Relaxed structures from a DFT study of these cases:
- tricarbonyl(trimethylenemethane)ruthenium adsorbed on a full inhibitor layer of bis(dimethylamino)dimethylsilane (bound by SiMe2(NMe2)2 + H* → SiC4H12N* + C2H7N; 3.1 per nm²) on amorphous Ta2O5 with 4.7 OH per nm²
- the reaction [C4H12NSi]* + Ru(tmm)(CO)3 → [C4H12NSi]Ru(tmm)(CO)2* + CO (Ru(tmm)(CO)3 = tricarbonyl(trimethylenemethane)ruthenium) at a full inhibitor layer of bis(dimethylamino)dimethylsilane (bound by SiMe2(NMe2)2 + H* → SiC4H12N* + C2H7N; 3.1 per nm²) on amorphous Ta2O5 with 4.7 OH per nm²
- the reaction O-H* + Ru(tmm)(CO)3 → O-Ru(CO)3(tmm·H)* (Ru(tmm)(CO)3 = tricarbonyl(trimethylenemethane)ruthenium) at a full inhibitor layer of bis(dimethylamino)dimethylsilane (bound by SiMe2(NMe2)2 + H* → SiC4H12N* + C2H7N; 3.1 per nm²) on amorphous Ta2O5 with 4.7 OH per nm²
- the reaction Ru(tmm)(CO)3 → Ru(tmm)(CO)2* + CO (Ru(tmm)(CO)3 = tricarbonyl(trimethylenemethane)ruthenium) at a full inhibitor layer of bis(dimethylamino)dimethylsilane (bound by SiMe2(NMe2)2 + H* → SiC4H12N* + C2H7N; 3.1 per nm²) on amorphous Ta2O5 with 4.7 OH per nm²
- tricarbonyl(trimethylenemethane)ruthenium adsorbed on a full inhibitor layer of bis(dimethylamino)dimethylsilane (bound by SiMe2(NMe2)2 + H* → SiC4H12N* + C2H7N; 3.1 per nm²), less one molecule per cell, on amorphous Ta2O5 with 4.7 OH per nm²
- the reaction O-H* + Ru(tmm)(CO)3 → O-Ru(CO)3(tmm·H)* (Ru(tmm)(CO)3 = tricarbonyl(trimethylenemethane)ruthenium) at a full inhibitor layer of bis(dimethylamino)dimethylsilane (bound by SiMe2(NMe2)2 + H* → SiC4H12N* + C2H7N; 3.1 per nm²), less one molecule per cell, on amorphous Ta2O5 with 4.7 OH per nm²
- the reaction Ru(tmm)(CO)3 → Ru(tmm)(CO)2* + CO (Ru(tmm)(CO)3 = tricarbonyl(trimethylenemethane)ruthenium) at a full inhibitor layer of bis(dimethylamino)dimethylsilane (bound by SiMe2(NMe2)2 + H* → SiC4H12N* + C2H7N; 3.1 per nm²), less one molecule per cell, on amorphous Ta2O5 with 4.7 OH per nm²
- the reaction [C4H12NSi]* + Ru(tmm)(CO)3 → [C4H12NSi]Ru(tmm)(CO)2* + CO (Ru(tmm)(CO)3 = tricarbonyl(trimethylenemethane)ruthenium) at a full inhibitor layer of bis(dimethylamino)dimethylsilane (bound by SiMe2(NMe2)2 + H* → SiC4H12N* + C2H7N; 3.1 per nm²), less one molecule per cell, on amorphous Ta2O5 with 4.7 OH per nm²

They can include metastable forms and reference structures, such as a clean host or a free molecule. Learned potentials proposed many of the starting structures, and made any amorphous part.

A slab (C12H45N3O66Si3Ta24), relaxed in r2SCAN+rVV10 with the first 49 atoms held:
153
Lattice="11.1278 0 0 -0.443 11.4116 0 0 0 30" pbc="T T F"
H 3.724 9.519 6
H 2.882 7.387 6.176
O 2.842 9.295 6.318
O 2.924 6.495 6.567
H 0.595 9.244 6.573
H 1.854 0.684 7.546
O 0.745 9.534 7.479
H 6.773 5.905 7.679
O 9.882 7.999 7.74
O 7.698 6.181 7.752
O 4.599 10.291 7.785
O 2.536 0.328 8.125
O 4.84 5.154 8.054
Ta 2.679 9.712 8.248
Ta 3.183 6.081 8.387
O 7.596 0.341 8.471
O 9.711 10.951 8.577
H 5.228 4.593 8.747
O 1.61 5.16 8.701
O 10.525 2.332 8.774
O 10.202 5.142 8.752
Ta 9.133 6.652 8.841
O 3.209 7.957 8.753
Ta 5.841 0.005 9.033
O 1.934 2.64 8.963
Ta 10.502 9.309 9.037
O 4.866 1.625 9.154
Ta 9.224 1.087 9.33
Ta 0.371 3.85 9.551
O 7.918 2.576 9.663
O 1.227 9.525 9.707
Ta 3.028 1.444 9.814
O 8.508 8.423 9.819
O 3.427 10.754 9.916
O -0.254 7.551 10.129
O 3.652 5.793 10.381
O 8.093 5.995 10.474
O 5.946 4.169 10.618
O 5.814 10.594 10.649
Ta 7.89 4.029 10.814
O 9.86 3.814 10.904
O 9.649 0.663 11.041
O 5.704 8.032 10.97
O 10.435 9.963 11.014
O 1.763 1.004 11.234
O 3.557 2.826 11.165
O 1.224 3.877 11.188
Ta 7.494 7.897 11.373
O 2.809 8.551 11.393
Ta 4.336 4.617 11.547
Ta 0.815 8.46 11.534
Ta 4.379 9.51 11.632
Ta 0.232 0.004 12.218
O 1.291 6.744 12.374
O 7.734 9.394 12.467
O 3.811 11.22 12.543
O -0.042 2.025 12.55
O 8.004 3.52 12.586
Ta 1.946 2.713 12.712
O 1.012 9.998 12.701
O 10.302 8.077 12.773
O 2.926 4.61 12.932
O 5.378 5.541 12.867
Ta 10.05 3.596 12.972
O 9.964 5.439 12.958
O 7.714 6.828 12.999
O 4.75 8.941 13.366
O 9.715 11.109 13.69
O 1.643 0.873 13.751
O 3.526 2.346 13.777
O 0.789 3.923 13.812
Ta 1.746 5.879 13.946
Ta 3.504 0.389 14.111
Ta 9.652 6.983 14.099
Ta 8.205 10.166 14.181
O 6.728 11.302 14.212
Ta 6.494 5.951 14.325
O 2.936 7.157 14.507
O 9.414 3.147 14.727
O 0.163 6.536 14.945
O 8.657 8.454 14.938
O 2.875 10.092 14.994
O 6.258 4.252 15.191
O 8.319 5.666 15.151
H 3.154 3.95 15.312
O 5.582 7.166 15.295
Ta 4.079 8.626 15.257
O 4.827 0.814 15.5
O 2.638 4.712 15.621
Ta 7.969 3.657 15.821
H 0.044 11.193 15.949
H -0.103 9.438 16.031
O 5.432 9.742 15.998
Ta 6.493 0.155 16.091
O 7.366 1.965 16.201
O 8.097 10.748 16.188
H 3.088 5.125 16.47
C -0.203 10.359 16.611
O 3.386 8.112 16.989
H 0.645 6.268 17.22
H 7.227 8.58 17.18
H 0.566 10.332 17.391
Si 9.247 10.613 17.389
H 5.43 4.771 17.528
O 8.483 4.203 17.568
H 5.377 6.532 17.621
H 10.2 1.591 17.653
H 8.765 5.114 17.709
N 3.519 5.578 17.913
H 0.428 7.881 17.88
O 6.382 0.157 17.988
C 0.929 6.924 18.043
C 4.982 5.615 18.056
H 8.126 7.336 18.063
C 7.719 8.362 18.125
Si 2.765 7.163 18.152
C 9.773 0.822 18.304
H 3.355 3.51 18.274
N 8.759 9.32 18.412
H 1.866 4.422 18.525
H 3.492 0.86 18.635
H 8.784 1.157 18.616
H 5.57 2.957 18.593
C 2.948 4.45 18.657
H 6.953 8.36 18.916
H 0.549 6.502 18.978
H 5.284 5.557 19.109
H 3.406 10.623 19.104
H 10.41 0.755 19.19
C 3.986 0.253 19.4
Si 5.797 0.694 19.439
H 7.133 2.806 19.353
C 6.082 2.528 19.455
H 3.179 4.501 19.729
H 9.875 8.046 19.672
C 9.441 9.056 19.657
C 3.252 7.808 19.826
H 10.256 9.766 19.82
H 4.315 8.053 19.851
H 2.691 8.707 20.089
H 3.477 0.422 20.351
H 5.684 2.999 20.357
H 8.759 9.128 20.516
H 3.058 7.062 20.603
N 6.538 0.015 20.827
H 8.041 1.476 20.963
H 4.697 9.885 21.066
H 6.38 9.346 21.167
H 8.182 11.233 21.16
C 7.789 0.5 21.374
C 5.69 10.168 21.411
H 7.714 0.601 22.465
H 5.653 10.248 22.506

A slab (C19H51N3O69RuSi3Ta24), relaxed in r2SCAN+rVV10 with the first 49 atoms held:
170
Lattice="11.1278 0 0 -0.443 11.4116 0 0 0 37.5" pbc="T T F"
H 3.724 9.519 6
H 2.882 7.387 6.176
O 2.842 9.295 6.318
O 2.924 6.495 6.567
H 0.595 9.244 6.573
H 1.854 0.684 7.546
O 0.745 9.534 7.479
H 6.773 5.905 7.679
O 9.882 7.999 7.74
O 7.698 6.181 7.752
O 4.599 10.291 7.785
O 2.536 0.328 8.125
O 4.84 5.154 8.054
Ta 2.679 9.712 8.248
Ta 3.183 6.081 8.387
O 7.596 0.341 8.471
O 9.711 10.951 8.577
H 5.228 4.593 8.747
O 1.61 5.16 8.701
O 10.525 2.332 8.774
O 10.202 5.142 8.752
Ta 9.133 6.652 8.841
O 3.209 7.957 8.753
Ta 5.841 0.005 9.033
O 1.934 2.64 8.963
Ta 10.502 9.309 9.037
O 4.866 1.625 9.154
Ta 9.224 1.087 9.33
Ta 0.371 3.85 9.551
O 7.918 2.576 9.663
O 1.227 9.525 9.707
Ta 3.028 1.444 9.814
O 8.508 8.423 9.819
O 3.427 10.754 9.916
O -0.254 7.551 10.129
O 3.652 5.793 10.381
O 8.093 5.995 10.474
O 5.946 4.169 10.618
O 5.814 10.594 10.649
Ta 7.89 4.029 10.814
O 9.86 3.814 10.904
O 9.649 0.663 11.041
O 5.704 8.032 10.97
O 10.435 9.963 11.014
O 1.763 1.004 11.234
O 3.557 2.826 11.165
O 1.224 3.877 11.188
Ta 7.494 7.897 11.373
O 2.809 8.551 11.393
Ta 4.336 4.617 11.546
Ta 0.816 8.459 11.533
Ta 4.379 9.507 11.643
Ta 0.233 0.004 12.216
O 1.297 6.746 12.376
O -0.042 2.026 12.549
O 7.736 9.397 12.464
O 3.804 11.223 12.539
O 8.004 3.514 12.584
Ta 1.943 2.716 12.71
O 1.011 9.998 12.703
O 10.298 8.077 12.764
O 2.923 4.612 12.925
O 9.953 5.441 12.942
O 5.371 5.546 12.87
Ta 10.051 3.597 12.97
O 7.705 6.83 12.998
O 4.737 8.951 13.385
O 1.64 0.874 13.75
O 9.71 11.115 13.687
O 3.522 2.349 13.781
O 0.786 3.929 13.808
Ta 1.755 5.882 13.951
Ta 3.5 0.392 14.107
Ta 9.648 6.979 14.086
Ta 8.206 10.163 14.178
O 6.712 11.278 14.213
Ta 6.483 5.961 14.329
O 2.921 7.179 14.526
O 9.421 3.16 14.728
O 0.157 6.53 14.926
O 8.655 8.454 14.928
O 2.877 10.106 15.016
O 8.313 5.672 15.145
O 6.252 4.262 15.194
H 3.157 3.942 15.287
O 5.573 7.178 15.3
Ta 4.067 8.633 15.293
O 4.839 0.82 15.485
O 2.666 4.721 15.593
Ta 7.969 3.667 15.816
H 0.079 11.121 15.875
H -0.137 9.381 16.025
Ta 6.494 0.157 16.085
O 5.42 9.748 16.054
O 7.371 1.968 16.175
O 8.098 10.754 16.19
H 3.128 5.127 16.463
C -0.197 10.325 16.571
O 3.361 8.109 17.022
H 0.655 6.06 17.131
H 7.446 8.44 17.23
H 0.574 10.296 17.35
Si 9.279 10.673 17.368
H 10.29 1.63 17.453
H 5.496 4.878 17.492
O 8.478 4.209 17.562
H 0.365 7.72 17.627
H 8.773 5.113 17.719
H 5.345 6.626 17.66
H 8.821 7.46 17.774
H 3.611 1.062 17.914
N 3.534 5.558 17.861
C 0.878 6.796 17.903
O 6.346 0.249 17.993
C 4.989 5.671 18.044
Si 2.697 7.1 18.121
C 8.107 8.25 18.075
C 9.856 0.931 18.176
H 3.472 3.484 18.215
H 1.933 4.314 18.446
H 8.886 1.326 18.475
N 8.776 9.465 18.497
H 5.872 3.186 18.6
C 3.009 4.398 18.597
C 3.771 0.725 18.943
H 0.458 6.447 18.85
H 7.506 7.849 18.902
H 10.514 0.924 19.049
H 3.009 11.092 18.983
H 5.262 5.583 19.102
Si 5.588 0.897 19.301
C 6.195 2.634 19.483
H 7.285 2.677 19.485
H 3.127 1.304 19.604
H 10.302 8.491 19.622
H 6.243 9.632 19.592
H 3.22 4.459 19.67
C 9.539 9.276 19.719
C 2.999 7.623 19.873
H 4.522 9.71 20.026
H 10.049 10.196 20.013
H 4.057 7.652 20.131
H 2.56 8.596 20.102
H 7.719 11.33 20.174
H 5.82 3.155 20.362
C 5.531 9.904 20.378
H 2.52 6.897 20.537
H 8.875 8.988 20.543
N 5.665 11.339 20.717
C 7.533 0.176 21.032
H 7.684 1.217 21.309
H 5.706 9.298 21.268
O 1.782 10.451 21.636
O 3.68 3.183 21.905
C 2.795 10.948 21.891
H 7.386 10.959 21.874
C 4.132 2.127 22.044
Ru 4.769 0.431 22.499
H 6.167 9.911 23.59
H 7.362 0.871 23.707
C 5.17 10.245 23.856
C 6.345 1.144 23.958
H 4.468 9.467 24.128
H 6.2 2.159 24.306
C 5.46 0.13 24.431
C 4.095 0.557 24.571
H 2.904 11.231 24.838
H 3.901 1.564 24.919
O 7.057 10.513 28.84
C 7.523 11.355 29.423

A slab (C18H51N3O68RuSi3Ta24), relaxed in r2SCAN+rVV10 with the first 49 atoms held:
168
Lattice="11.1278 0 0 -0.443 11.4116 0 0 0 37.5" pbc="T T F"
H 3.724 9.519 6
H 2.882 7.387 6.176
O 2.842 9.295 6.318
O 2.924 6.495 6.567
H 0.595 9.244 6.573
H 1.854 0.684 7.546
O 0.745 9.534 7.479
H 6.773 5.905 7.679
O 9.882 7.999 7.74
O 7.698 6.181 7.752
O 4.599 10.291 7.785
O 2.536 0.328 8.125
O 4.84 5.154 8.054
Ta 2.679 9.712 8.248
Ta 3.183 6.081 8.387
O 7.596 0.341 8.471
O 9.711 10.951 8.577
H 5.228 4.593 8.747
O 1.61 5.16 8.701
O 10.525 2.332 8.774
O 10.202 5.142 8.752
Ta 9.133 6.652 8.841
O 3.209 7.957 8.753
Ta 5.841 0.005 9.033
O 1.934 2.64 8.963
Ta 10.502 9.309 9.037
O 4.866 1.625 9.154
Ta 9.224 1.087 9.33
Ta 0.371 3.85 9.551
O 7.918 2.576 9.663
O 1.227 9.525 9.707
Ta 3.028 1.444 9.814
O 8.508 8.423 9.819
O 3.427 10.754 9.916
O -0.254 7.551 10.129
O 3.652 5.793 10.381
O 8.093 5.995 10.474
O 5.946 4.169 10.618
O 5.814 10.594 10.649
Ta 7.89 4.029 10.814
O 9.86 3.814 10.904
O 9.649 0.663 11.041
O 5.704 8.032 10.97
O 10.435 9.963 11.014
O 1.763 1.004 11.234
O 3.557 2.826 11.165
O 1.224 3.877 11.188
Ta 7.494 7.897 11.373
O 2.809 8.551 11.393
Ta 4.336 4.617 11.546
Ta 0.816 8.459 11.533
Ta 4.379 9.507 11.642
Ta 0.233 0.004 12.216
O 1.297 6.746 12.376
O -0.042 2.026 12.549
O 7.736 9.397 12.464
O 3.805 11.224 12.54
O 8.004 3.513 12.584
Ta 1.944 2.716 12.71
O 1.011 9.997 12.703
O 10.297 8.076 12.764
O 2.923 4.612 12.926
O 9.954 5.44 12.943
O 5.372 5.546 12.869
Ta 10.051 3.597 12.97
O 7.705 6.829 12.998
O 4.738 8.95 13.383
O 9.71 11.115 13.687
O 1.641 0.873 13.75
O 3.523 2.349 13.78
O 0.786 3.928 13.807
Ta 1.755 5.882 13.951
Ta 3.502 0.392 14.108
Ta 9.648 6.979 14.086
Ta 8.205 10.164 14.178
O 6.712 11.28 14.214
Ta 6.484 5.959 14.328
O 2.923 7.178 14.524
O 9.42 3.158 14.728
O 0.157 6.531 14.927
O 8.655 8.454 14.929
O 2.878 10.105 15.014
O 8.313 5.671 15.145
O 6.253 4.26 15.193
H 3.151 3.944 15.292
O 5.573 7.177 15.3
Ta 4.069 8.632 15.291
O 4.839 0.819 15.488
O 2.659 4.723 15.596
Ta 7.969 3.666 15.816
H 0.078 11.13 15.869
H -0.134 9.389 16.02
Ta 6.495 0.156 16.087
O 5.423 9.747 16.051
O 7.37 1.968 16.179
O 8.1 10.757 16.189
H 3.116 5.129 16.47
C -0.195 10.333 16.566
O 3.362 8.111 17.019
H 0.641 6.102 17.132
H 7.458 8.445 17.233
H 0.579 10.306 17.342
H 10.296 1.638 17.437
Si 9.283 10.682 17.365
H 5.475 4.869 17.484
O 8.479 4.21 17.562
H 8.772 5.115 17.717
H 5.337 6.617 17.655
H 0.368 7.754 17.657
H 8.83 7.468 17.789
H 3.598 1.022 17.935
N 3.521 5.56 17.863
C 0.875 6.822 17.915
O 6.348 0.241 17.996
C 4.977 5.664 18.04
Si 2.697 7.111 18.124
C 8.115 8.26 18.082
C 9.861 0.945 18.165
H 3.444 3.488 18.225
H 8.89 1.342 18.46
H 5.856 3.159 18.543
H 1.911 4.33 18.454
N 8.783 9.478 18.499
C 2.988 4.407 18.604
H 0.457 6.461 18.859
H 7.51 7.865 18.909
C 3.773 0.69 18.964
H 10.518 0.942 19.038
H 3.028 11.052 19.009
H 5.255 5.572 19.096
Si 5.59 0.892 19.303
C 6.169 2.642 19.451
H 7.258 2.705 19.475
H 3.127 1.261 19.629
H 10.307 8.511 19.634
H 6.269 9.643 19.623
H 3.201 4.47 19.676
C 9.542 9.296 19.724
C 3.017 7.638 19.871
H 10.048 10.218 20.016
H 4.079 7.66 20.116
H 2.588 8.615 20.1
H 4.557 9.71 20.092
H 7.741 11.363 20.161
H 5.764 3.183 20.304
C 5.57 9.922 20.419
H 2.541 6.919 20.545
H 8.875 9.01 20.548
N 5.695 11.365 20.729
C 7.564 0.221 21.022
H 7.709 1.268 21.276
H 5.771 9.334 21.316
O 1.847 10.425 21.717
O 3.666 3.19 21.889
H 7.433 11.023 21.872
C 4.14 2.145 22.04
C 2.852 10.946 21.95
Ru 4.816 0.472 22.52
H 6.268 10.012 23.628
H 7.416 0.989 23.681
C 6.397 1.247 23.941
C 5.267 10.332 23.899
H 4.585 9.547 24.2
H 6.237 2.266 24.27
C 5.539 0.227 24.448
C 4.168 0.63 24.597
H 3.959 1.64 24.925
H 2.995 11.296 24.889
